Relaxed point defects in LaBaCuTiO6 (Pma2)

Each is one defect in a periodic cell, named by the atoms that it adds and removes. Nearby atoms may have rearranged, and its site needn't be the most stable one. Unless it was free, the lattice is the bulk crystal's, which may come from another functional.

One O vacancy (Ba32Cu32La32O191Ti32, net moment 0.7 μB), relaxed in r2SCAN+U:
319
Lattice="0 11.1223 0 -11.0757 5.5611 0 0 0 31.8529" pbc="T T T"
La -4.164 4.168 0.004
La -1.416 6.941 0.008
La -4.143 9.73 0.004
La -6.891 12.502 0.008
O -11.032 5.608 1.52
O -8.351 5.608 1.52
O -5.534 5.562 1.64
O -11.003 8.272 1.559
O -8.38 8.272 1.559
O -2.773 11.123 1.64
O -2.792 5.582 1.69
O -0.007 5.555 1.658
Cu -9.691 6.933 1.679
O -8.3 11.116 1.658
O -5.515 11.143 1.69
O -5.521 2.772 1.838
O -2.767 2.768 1.825
Cu -6.922 4.153 1.811
Cu -1.394 4.161 1.824
Cu -4.155 6.964 1.84
O -5.54 8.329 1.825
O -2.786 8.333 1.838
O -0.002 8.34 1.815
Cu -6.912 9.722 1.824
Cu -1.384 9.714 1.811
Cu -9.691 12.525 1.844
Cu -4.152 12.525 1.84
O -8.305 13.901 1.815
Ba -1.357 1.388 3.748
Ba -6.95 6.949 3.748
Ba -9.691 9.691 3.737
Ba -4.152 4.165 3.781
Ba -1.388 6.953 3.78
Ba -4.154 9.726 3.781
Ba -6.919 12.514 3.78
Ba -9.691 15.308 3.757
O -6.937 4.231 3.978
O -1.35 4.176 3.967
O -4.173 6.907 4
O -6.956 9.737 3.967
O -1.37 9.792 3.978
O -9.691 12.46 3.979
O -4.134 12.468 4
O -9.691 6.923 4.076
Ti -6.928 4.172 5.818
Ti -1.375 4.157 5.814
Ti -4.159 6.951 5.823
Ti -6.932 9.718 5.814
Ti -1.379 9.733 5.818
Ti -9.691 12.509 5.809
Ti -4.148 12.512 5.823
Ti -9.691 6.951 5.866
O -2.768 8.341 5.95
O 0.001 8.337 5.948
O -8.308 13.898 5.948
O -5.539 13.902 5.95
O -2.764 2.779 5.957
O -0.006 2.785 5.988
O -8.3 5.55 6.046
O -5.541 5.557 6.022
O -2.765 5.554 6.003
O -8.3 8.347 5.988
O -5.543 8.34 5.957
O -11.074 11.117 6.009
O -8.308 11.117 6.009
O -5.542 11.115 6.003
O -2.766 11.118 6.022
O -0.006 11.111 6.046
Ba -4.152 4.183 7.946
Ba -1.384 6.931 7.943
Ba -4.155 9.744 7.946
Ba -6.922 12.492 7.943
Ba -1.389 1.374 7.958
Ba -6.918 6.935 7.958
Ba -9.691 9.75 7.954
Ba -9.691 15.296 7.956
O -6.92 4.079 8.161
O -1.386 4.091 8.161
O -9.691 7.032 8.172
O -4.151 7.03 8.155
O -1.387 9.64 8.161
O -6.921 9.652 8.161
O -9.691 12.589 8.157
O -4.156 12.591 8.155
Ti -6.921 4.177 10.027
Ti -1.385 4.18 10.028
Ti -9.691 6.938 10.035
Ti -4.152 6.937 10.028
Ti -6.922 9.741 10.028
Ti -1.385 9.739 10.027
Ti -9.691 12.499 10.029
Ti -4.155 12.499 10.028
O -8.306 5.557 10.075
O -5.536 5.557 10.069
O -2.769 5.56 10.071
O 0 5.559 10.073
O -8.307 11.12 10.073
O -5.538 11.121 10.071
O -2.771 11.118 10.069
O -0.001 11.118 10.075
O -2.769 2.777 10.329
O -0.001 2.779 10.336
O -8.306 8.34 10.336
O -5.538 8.338 10.329
O -2.769 8.337 10.333
O 0 8.339 10.332
O -8.307 13.9 10.332
O -5.537 13.899 10.333
O -6.919 4.446 12.036
O -1.388 4.448 12.036
O -9.691 6.67 12.039
O -4.156 6.67 12.034
O -6.919 10.009 12.036
O -1.387 10.007 12.036
O -9.691 12.232 12.036
O -4.151 12.231 12.034
La -1.385 1.364 12.108
La -4.154 4.191 12.106
La -6.921 6.925 12.108
La -1.384 6.927 12.107
La -9.691 9.753 12.109
La -4.153 9.752 12.106
La -6.922 12.488 12.107
La -9.691 15.313 12.108
O -2.769 2.779 13.713
O -0.001 2.778 13.714
O -8.306 8.34 13.714
O -5.538 8.34 13.713
O -2.769 8.339 13.714
O 0 8.339 13.713
O -8.306 13.901 13.713
O -5.537 13.9 13.714
Cu -6.922 4.171 13.939
Cu -1.385 4.172 13.939
Cu -9.691 6.946 13.941
Cu -4.154 6.947 13.938
Cu -6.922 9.733 13.939
Cu -1.385 9.733 13.939
Cu -9.691 12.508 13.939
Cu -4.153 12.508 13.938
O -8.307 5.559 14.12
O -5.538 5.559 14.12
O -2.769 5.56 14.12
O 0 5.559 14.119
O -8.307 11.12 14.119
O -5.538 11.121 14.12
O -2.769 11.12 14.12
O 0 11.12 14.12
O -6.924 3.916 15.801
O -1.383 3.916 15.801
O -9.691 7.202 15.804
O -4.154 7.204 15.8
O -6.923 9.477 15.801
O -1.382 9.477 15.801
O -9.691 12.765 15.801
O -4.153 12.765 15.8
La -1.383 1.394 15.922
La -4.153 4.164 15.919
La -6.924 6.955 15.922
La -1.384 6.956 15.92
La -9.691 9.724 15.923
La -4.154 9.725 15.919
La -6.923 12.517 15.92
La -9.691 15.287 15.923
O -5.538 5.56 17.547
O -2.769 5.56 17.548
O 0 5.561 17.549
O -8.307 11.122 17.549
O -5.537 11.121 17.548
O -2.769 11.121 17.547
O 0 -0.001 17.553
O -8.307 5.56 17.553
O -2.768 2.779 17.738
O 0 2.78 17.74
Cu -6.922 4.156 17.73
Cu -1.384 4.156 17.73
Cu -9.691 6.964 17.737
Cu -4.155 6.964 17.728
O -8.307 8.341 17.74
O -5.539 8.34 17.738
O -2.77 8.34 17.737
O 0.001 8.341 17.74
Cu -6.922 9.718 17.73
Cu -1.385 9.717 17.73
Cu -9.691 12.525 17.73
Cu -4.152 12.525 17.728
O -8.307 13.902 17.74
O -5.537 13.901 17.737
Ba -1.376 1.396 19.687
Ba -4.152 4.165 19.68
Ba -6.931 6.957 19.687
Ba -1.383 6.956 19.68
Ba -9.691 9.718 19.688
Ba -4.154 9.726 19.68
Ba -6.924 12.518 19.68
Ba -9.691 15.295 19.686
O -6.917 4.215 19.917
O -1.388 4.219 19.919
O -9.691 6.907 19.934
O -4.156 6.905 19.916
O -6.919 9.78 19.919
O -1.39 9.776 19.917
O -9.691 12.465 19.917
O -4.151 12.466 19.916
Ti -6.921 4.169 21.738
Ti -1.386 4.171 21.74
Ti -4.152 6.952 21.733
Ti -6.921 9.732 21.74
Ti -1.386 9.731 21.738
Ti -9.691 12.512 21.736
Ti -4.154 12.513 21.733
Ti -9.691 6.953 21.777
O -5.534 2.779 21.892
O -2.771 2.781 21.897
O -0.006 2.787 21.89
O -8.3 8.348 21.89
O -5.536 8.342 21.897
O -2.773 8.341 21.892
O -0.002 8.339 21.889
O -8.304 13.9 21.889
O -8.299 5.555 21.951
O -5.536 5.561 21.962
O -2.772 5.565 21.955
O 0 5.563 21.957
O -8.307 11.124 21.957
O -5.535 11.126 21.955
O -2.771 11.122 21.962
O -0.008 11.116 21.951
Ba -1.386 1.378 23.877
Ba -4.155 4.189 23.879
Ba -6.921 6.939 23.877
Ba -1.383 6.936 23.875
Ba -9.691 9.741 23.878
Ba -4.152 9.75 23.879
Ba -6.924 12.497 23.875
Ba -9.691 15.311 23.868
O -9.691 7.021 24.028
O -6.912 4.069 24.117
O -1.399 4.109 24.108
O -4.133 7.033 24.136
O -1.395 9.63 24.117
O -6.907 9.67 24.108
O -9.691 12.603 24.117
O -4.174 12.594 24.136
Ti -9.691 6.937 25.95
Ti -6.928 4.189 25.969
Ti -1.377 4.18 25.963
O -5.53 5.55 26.02
O -8.303 5.553 25.967
O -0.003 5.571 26.02
Ti -4.153 6.95 25.989
Ti -6.93 9.741 25.963
Ti -1.379 9.75 25.969
O -8.304 11.132 26.02
O -2.777 11.111 26.02
O -0.004 11.114 25.967
Ti -9.691 12.508 25.968
Ti -4.154 12.511 25.989
O -2.755 5.567 26.106
O -5.551 11.128 26.106
O 0.001 2.778 26.209
O -8.308 8.339 26.209
O -2.769 2.794 26.272
O -2.76 8.342 26.333
O -5.538 8.355 26.272
O -11.071 13.907 26.306
O -8.311 13.907 26.306
O -5.547 13.903 26.333
O -9.691 6.72 27.881
La -1.362 1.411 28.045
La -4.175 4.207 28.045
O -1.256 4.345 27.997
O -6.986 4.528 28.004
O -4.255 6.694 27.986
La -1.351 6.899 28.046
La -6.944 6.972 28.045
La -4.132 9.768 28.045
O -7.051 9.906 27.997
O -1.321 10.089 28.004
O -9.691 12.199 27.992
O -4.052 12.255 27.986
La -6.956 12.46 28.046
La -9.691 15.365 28.026
La -9.691 9.716 28.056
O -2.761 8.342 29.62
O -5.545 13.903 29.62
O -2.75 2.779 29.695
O -5.556 8.341 29.695
O -11.059 13.931 29.666
O -8.324 13.931 29.666
Cu -6.933 4.19 29.894
Cu -1.381 4.178 29.904
O -2.769 5.575 29.945
Cu -4.152 6.955 29.861
O -11.025 8.322 29.893
O -8.358 8.322 29.893
Cu -6.926 9.74 29.904
Cu -1.374 9.751 29.894
O -5.538 11.136 29.945
Cu -9.691 12.52 29.877
Cu -4.155 12.516 29.861
Cu -9.691 6.96 30.003
O -5.521 5.545 30.08
O -0.015 5.582 30.068
O -8.292 11.143 30.068
O -2.786 11.107 30.08
O -11.044 5.631 30.191
O -8.339 5.631 30.191
O -6.876 3.882 31.749
O -4.113 7.18 31.733
O -1.431 9.443 31.749
O -4.194 12.741 31.733
La -1.497 1.428 31.823
O -1.523 4.04 31.766
La -6.81 6.989 31.823
O -6.784 9.601 31.766
La -9.691 9.852 31.828
O -9.691 12.694 31.755
La -9.691 15.212 31.824
